Relaxed structures: C2/m SrBi2O4(100) on I41/amd Mg2NF(001)

2 cells of SrBi2O4(100) on 3 of Mg2NF(001), with [010] along [100]; the film is strained by +3.3% and −4.2% in the plane and +1.0% along its normal. The learned potential PET-MAD placed the film on the substrate, for up to three pairs of terminations. DFT then relaxed up to 6 Å on each side of the interface, with the rest of the substrate held and the rest of the film rigid, and the same atoms of each slab alone.

The interface (16 Bi, 24 F, 48 Mg, 24 N, 32 O and 8 Sr atoms), relaxed in r2SCAN+rVV10:
152
Lattice="4.1561 0 0 0 12.4684 0 0 0 50.4" pbc="T T F"
Mg 2.074 2.078 6.617
Mg 2.074 6.234 6.617
Mg 2.074 10.39 6.617
F 4.154 2.078 6.679
F 4.154 6.234 6.679
F 4.154 10.39 6.679
N 2.074 0 6.948
N 2.074 4.156 6.948
N 2.074 8.312 6.948
Mg 4.153 4.154 7.205
Mg 4.153 8.31 7.205
Mg 4.153 12.466 7.205
Mg 2.076 -0.001 9.044
Mg 2.076 4.155 9.044
Mg 2.076 8.312 9.044
N 4.155 0 9.42
N 4.155 4.156 9.42
N 4.155 8.312 9.42
F 2.077 2.077 9.477
F 2.077 6.233 9.477
F 2.077 10.389 9.477
Mg 4.154 2.077 9.809
Mg 4.154 6.234 9.809
Mg 4.154 10.39 9.809
Mg 0 0 11.552
Mg 0 4.156 11.552
Mg 0 8.312 11.552
F 2.078 0 11.92
N 0 2.078 11.92
F 2.078 4.156 11.92
N 0 6.234 11.92
F 2.078 8.312 11.92
N 0 10.39 11.92
Mg 2.078 2.078 12.289
Mg 2.078 6.234 12.289
Mg 2.078 10.39 12.289
Mg 0 2.078 14.048
Mg 0 6.234 14.048
Mg 0 10.39 14.048
F 0 0 14.417
N 2.078 2.078 14.417
F 0 4.156 14.417
N 2.078 6.234 14.417
F 0 8.312 14.417
N 2.078 10.39 14.417
Mg 2.078 0 14.786
Mg 2.078 4.156 14.786
Mg 2.078 8.312 14.786
Mg 2.078 2.078 16.545
Mg 2.078 6.234 16.545
Mg 2.078 10.39 16.545
N 2.078 0 16.914
F 0 2.078 16.914
N 2.078 4.156 16.914
F 0 6.234 16.914
N 2.078 8.312 16.914
F 0 10.39 16.914
Mg 0 0 17.282
Mg 0 4.156 17.282
Mg 0 8.312 17.282
Mg 2.078 0 19.041
Mg 2.078 4.156 19.041
Mg 2.078 8.312 19.041
N 0 0 19.41
F 2.078 2.078 19.41
N 0 4.156 19.41
F 2.078 6.234 19.41
N 0 8.312 19.41
F 2.078 10.39 19.41
Mg 0 2.078 19.779
Mg 0 6.234 19.779
Mg 0 10.39 19.779
Mg 0 8.338 21.52
Mg 0 12.439 21.53
Mg 0 4.163 21.573
F 2.078 8.344 21.792
F 2.078 12.433 21.826
N 0 2.056 21.876
N 0 6.266 21.898
N 0 10.384 22.001
F 2.078 4.167 22.07
Mg 2.078 1.993 22.224
Mg 2.078 6.336 22.258
Mg 2.078 10.375 22.413
Mg 0 2.053 24.026
Mg 0 6.278 24.066
F 0 4.164 24.213
Mg 0 10.384 24.22
N 2.078 2.095 24.308
Mg 2.078 4.145 24.301
N 2.078 6.223 24.356
N 2.078 10.38 24.574
F 0 0.039 24.705
F 0 8.256 24.867
Mg 2.078 0.124 24.965
Mg 2.078 8.187 25.109
O 2.079 0.506 27.028
O 2.079 7.481 27.192
Bi 2.079 5.187 27.325
Bi 0.001 1.354 27.609
Bi 2.079 10.838 27.568
O 0 5.921 27.748
Bi 0 8.072 27.944
O 0 11.684 27.911
O 2.079 4.476 29.271
O 0 1.577 29.644
O 2.079 10.509 29.61
O 0 7.801 29.94
Sr 0.001 5.415 30.501
Sr 0.001 11.665 30.578
Sr 2.078 2.482 30.983
Sr 2.078 8.658 31.178
O 2.079 0.121 31.72
O 2.079 6.222 31.718
O 4.154 3.552 32.246
O 4.154 9.786 32.246
Bi 2.081 6.166 33.724
Bi 2.081 12.4 33.724
O 2.079 2.12 33.838
O 2.079 8.354 33.838
O 0.003 0.682 33.953
O 0.003 6.916 33.953
Bi 0.002 2.841 34.173
Bi 0.002 9.075 34.173
Bi 0.002 5.76 37.101
Bi 0.002 11.994 37.101
O 4.155 1.684 37.313
O 4.155 7.918 37.313
O 2.079 0.247 37.436
O 2.079 6.481 37.436
Bi 2.078 2.433 37.546
Bi 2.078 8.668 37.546
O 0.002 5.048 39.025
O 0.002 11.282 39.025
O 2.079 2.327 39.561
O 2.079 8.561 39.561
Sr 2.08 6.155 40.2
Sr 2.08 12.389 40.2
Sr 0 3.178 40.736
Sr 0 9.413 40.736
O 0.002 0.76 41.4
O 0.002 6.994 41.4
O 2.077 4.295 41.882
O 2.077 10.529 41.882
Bi 0.001 0.713 43.416
Bi 0.001 6.947 43.416
O 0.002 2.904 43.465
O 0.002 9.138 43.465
O 2.081 1.465 43.623
O 2.081 7.699 43.623
Bi 2.08 3.622 43.804
Bi 2.08 9.857 43.804

The strained slab of C2/m SrBi2O4(100) alone (16 Bi, 32 O and 8 Sr atoms), relaxed in r2SCAN+rVV10:
56
Lattice="4.1561 0 0 0 12.4684 0 0 0 30.24" pbc="T T F"
Bi 2.078 5.02 6.939
Bi 2.078 11.254 6.939
O 2.078 0.933 7.136
O 2.078 7.167 7.135
O 0 5.722 7.319
O 0 11.956 7.319
Bi 0 1.686 7.367
Bi 0 7.92 7.367
O 2.078 4.307 8.846
O 2.078 10.541 8.846
O 4.156 1.626 9.377
O 4.156 7.86 9.377
Sr 0 5.437 10.013
Sr 0 11.671 10.013
Sr 2.077 2.462 10.57
Sr 2.077 8.696 10.57
O 2.078 0.044 11.197
O 2.078 6.278 11.197
O 4.153 3.579 11.729
O 4.153 9.813 11.729
Bi 2.08 6.193 13.206
Bi 2.08 12.427 13.206
O 2.077 2.147 13.321
O 2.077 8.381 13.321
O 0.002 0.709 13.436
O 0.002 6.943 13.436
Bi 0.001 2.868 13.656
Bi 0.001 9.103 13.656
Bi 0.001 5.787 16.584
Bi 0.001 12.021 16.584
O 4.153 1.711 16.796
O 4.153 7.946 16.796
O 2.078 0.274 16.919
O 2.078 6.509 16.919
Bi 2.076 2.461 17.029
Bi 2.076 8.695 17.029
O 0.001 5.075 18.508
O 0.001 11.309 18.508
O 2.077 2.354 19.043
O 2.077 8.588 19.043
Sr 2.079 6.182 19.683
Sr 2.079 12.416 19.683
Sr 4.155 3.206 20.219
Sr 4.155 9.44 20.219
O 0.001 0.787 20.883
O 0.001 7.021 20.883
O 2.076 4.322 21.365
O 2.076 10.556 21.365
Bi 0 0.74 22.898
O 0 2.931 22.948
Bi 0 6.975 22.898
O 0 9.166 22.948
O 2.08 1.492 23.106
O 2.08 7.726 23.106
Bi 2.079 3.65 23.287
Bi 2.079 9.884 23.287
